Relaxed structures: Fm-3m ZrO2(110) on F-43m InSb(110)

3 cells of ZrO2(110) on 2 of InSb(110), with [1-1-2] along [001]; the film is strained by +4.9% and +4.9% in the plane and −3.5% along its normal. The learned potential PET-MAD placed the film on the substrate, for up to three pairs of terminations. DFT then relaxed up to 6 Å on each side of the interface, with the rest of the substrate held and the rest of the film rigid, and the same atoms of each slab alone.

The interface (20 In, 66 O, 20 Sb and 33 Zr atoms), relaxed in r2SCAN+rVV10:
139
Lattice="0 6.5275 0 -9.2313 0 0 0 0 56" pbc="T T F"
Sb -4.616 5.098 7.283
Sb 0 5.098 7.283
In -6.927 3.734 8.101
In -2.311 3.734 8.101
In -9.225 6.472 9.784
In -4.609 6.472 9.784
Sb -6.917 1.583 9.879
Sb -2.302 1.583 9.879
In -6.923 3.264 12.153
In -2.308 3.264 12.153
Sb -4.616 4.896 12.153
Sb 0 4.896 12.153
In -4.616 0 14.461
In 0 0 14.461
Sb -6.923 1.632 14.461
Sb -2.308 1.632 14.461
In -6.923 3.264 16.768
In -2.308 3.264 16.768
Sb -4.616 4.896 16.768
Sb 0 4.896 16.768
In -4.616 0 19.076
In 0 0 19.076
Sb -6.923 1.632 19.076
Sb -2.308 1.632 19.076
In -6.923 3.264 21.384
In -2.308 3.264 21.384
Sb -4.616 4.896 21.384
Sb 0 4.896 21.384
In -4.616 0 23.692
In 0 0 23.692
Sb -6.923 1.632 23.692
Sb -2.308 1.632 23.692
Sb -4.55 4.869 25.945
In -6.868 3.301 26.004
Sb -0.02 4.828 25.96
In -2.304 3.146 26.101
In -0.057 0.426 27.759
In -4.591 0.121 28.109
Sb -6.907 1.759 28.355
Sb -2.361 1.787 28.633
O -4.747 5.246 29.616
O -1.77 4.961 31.118
O -0.171 2.459 31.186
O -8.068 0.294 31.294
Zr -7.252 2.272 31.341
Zr -3.934 4.919 31.279
O -5.24 2.922 31.353
Zr -1.065 0.383 31.487
O -3.299 0.464 31.557
Zr -0.979 3.629 32.635
O -7.74 3.737 32.713
Zr -4.239 1.787 32.808
O -5.18 5.492 32.833
O -3.14 3.556 32.909
O -6.394 1.337 33.011
O -1.547 1.502 33.076
O -0.323 5.688 33.09
Zr -7.369 5.964 33.061
O -3.689 0.725 34.592
O -5.165 2.961 34.643
O -0.34 3.171 34.602
O -8.229 0.715 34.652
Zr -7.322 2.745 34.721
Zr -4.279 4.875 34.697
Zr -1.25 0.367 34.769
O -6.729 4.974 34.76
O -2.222 5.148 34.845
O -6.511 1.559 36.426
Zr -4.222 1.557 36.431
O -1.916 1.585 36.426
O -3.434 3.735 36.426
Zr -1.145 3.733 36.431
O -8.07 3.761 36.426
Zr -7.3 5.909 36.431
O -4.993 5.937 36.426
O -0.357 5.911 36.426
O -8.07 0.497 38.159
O -3.434 0.471 38.159
Zr -1.145 0.469 38.164
Zr -7.3 2.645 38.164
O -0.357 2.647 38.159
O -4.993 2.673 38.159
O -6.511 4.823 38.159
Zr -4.222 4.821 38.164
O -1.916 4.849 38.159
O -6.511 1.559 39.892
Zr -4.222 1.557 39.897
O -1.916 1.585 39.892
O -3.434 3.735 39.892
Zr -1.145 3.733 39.897
O -8.07 3.761 39.892
Zr -7.3 5.909 39.897
O -4.993 5.937 39.892
O -0.357 5.911 39.892
O -8.07 0.497 41.624
O -3.434 0.471 41.625
Zr -1.145 0.469 41.629
Zr -7.3 2.645 41.629
O -0.357 2.647 41.625
O -4.993 2.673 41.624
O -6.511 4.823 41.625
Zr -4.222 4.821 41.629
O -1.916 4.849 41.624
O -6.511 1.559 43.358
Zr -4.222 1.557 43.362
O -1.916 1.585 43.357
O -3.434 3.735 43.358
Zr -1.145 3.733 43.362
O -8.07 3.761 43.357
Zr -7.3 5.909 43.362
O -4.993 5.937 43.357
O -0.357 5.911 43.358
O -3.213 0.078 44.993
Zr -1.208 0.381 44.963
O -0.136 2.254 44.993
Zr -7.362 2.557 44.963
O -6.29 4.43 44.993
Zr -4.285 4.732 44.963
O -7.737 0.205 45.192
O -4.66 2.38 45.192
O -1.583 4.556 45.192
O -6.777 2.049 46.901
O -3.7 4.225 46.901
O -0.623 6.401 46.901
O -2.268 2.078 47.019
O -8.422 4.254 47.019
O -5.345 6.43 47.019
Zr -4.429 1.898 47.253
Zr -1.352 4.073 47.253
Zr -7.506 6.249 47.253
Zr -1.422 0.865 48.408
Zr -7.576 3.041 48.408
Zr -4.499 5.217 48.408
O -3.558 0.642 48.728
O -8.227 0.866 48.717
O -0.481 2.818 48.728
O -5.15 3.042 48.717
O -6.635 4.994 48.728
O -2.073 5.218 48.717

The strained slab of Fm-3m ZrO2(110) alone (66 O and 33 Zr atoms), relaxed in r2SCAN+rVV10:
99
Lattice="0 6.5275 0 -9.2313 0 0 0 0 32" pbc="T T F"
O -5.469 2.569 7.145
O -3.491 0.684 7.246
O -0.507 2.708 7.21
O -8.21 0.735 7.311
O -6.42 4.948 7.3
O -2.146 5.127 7.308
Zr -7.486 2.809 7.536
Zr -1.374 0.823 7.599
Zr -4.389 5.337 7.556
Zr -4.458 1.884 8.725
Zr -1.277 3.989 8.719
Zr -7.429 6.114 8.767
O -8.345 4.14 8.886
O -2.179 1.978 9.046
O -3.859 4.03 8.966
O -6.808 1.872 9.139
O -0.613 6.236 9.067
O -5.198 6.394 9.056
O -1.762 4.373 10.732
O -7.883 0.055 10.776
O -4.779 2.295 10.785
O -0.04 2.294 10.948
O -6.227 4.484 10.903
Zr -4.106 4.829 10.947
O -3.11 0.072 10.97
Zr -1.022 0.514 10.96
Zr -7.176 2.686 10.991
O -6.507 1.556 12.589
Zr -4.218 1.554 12.593
O -1.912 1.582 12.588
O -3.43 3.732 12.589
Zr -1.141 3.73 12.593
O -8.066 3.758 12.588
Zr -7.295 5.905 12.593
O -4.989 5.934 12.588
O -0.353 5.908 12.589
O -8.066 0.494 14.321
O -3.43 0.468 14.322
Zr -1.141 0.466 14.326
Zr -7.295 2.642 14.326
O -0.353 2.644 14.322
O -4.989 2.67 14.321
O -6.507 4.82 14.322
Zr -4.218 4.818 14.326
O -1.912 4.846 14.321
O -6.507 1.556 16.054
Zr -4.218 1.554 16.059
O -1.912 1.582 16.054
O -3.43 3.732 16.054
Zr -1.141 3.73 16.059
O -8.066 3.758 16.054
Zr -7.295 5.905 16.059
O -4.989 5.934 16.054
O -0.353 5.908 16.054
O -8.066 0.494 17.787
O -3.43 0.468 17.787
Zr -1.141 0.466 17.792
Zr -7.295 2.642 17.792
O -0.353 2.644 17.787
O -4.989 2.67 17.787
O -6.507 4.82 17.787
Zr -4.218 4.818 17.792
O -1.912 4.846 17.787
O -6.507 1.556 19.52
Zr -4.218 1.554 19.525
O -1.912 1.582 19.52
O -3.43 3.732 19.52
Zr -1.141 3.73 19.525
O -8.066 3.758 19.52
Zr -7.295 5.905 19.525
O -4.989 5.934 19.52
O -0.353 5.908 19.52
Zr -1.204 0.377 21.125
Zr -7.358 2.553 21.125
Zr -4.281 4.729 21.125
O -3.208 0.075 21.155
O -0.131 2.251 21.155
O -6.285 4.427 21.155
O -7.732 0.201 21.355
O -4.655 2.377 21.355
O -1.578 4.553 21.355
O -6.772 2.046 23.064
O -3.695 4.222 23.064
O -0.618 6.398 23.064
O -2.263 2.075 23.182
O -8.418 4.251 23.182
O -5.34 6.427 23.182
Zr -4.425 1.894 23.415
Zr -1.348 4.07 23.415
Zr -7.502 6.246 23.415
Zr -1.418 0.862 24.571
Zr -7.572 3.038 24.571
Zr -4.495 5.214 24.571
O -3.554 0.639 24.89
O -8.222 0.863 24.879
O -0.477 2.815 24.89
O -5.145 3.039 24.879
O -6.631 4.991 24.89
O -2.068 5.214 24.879
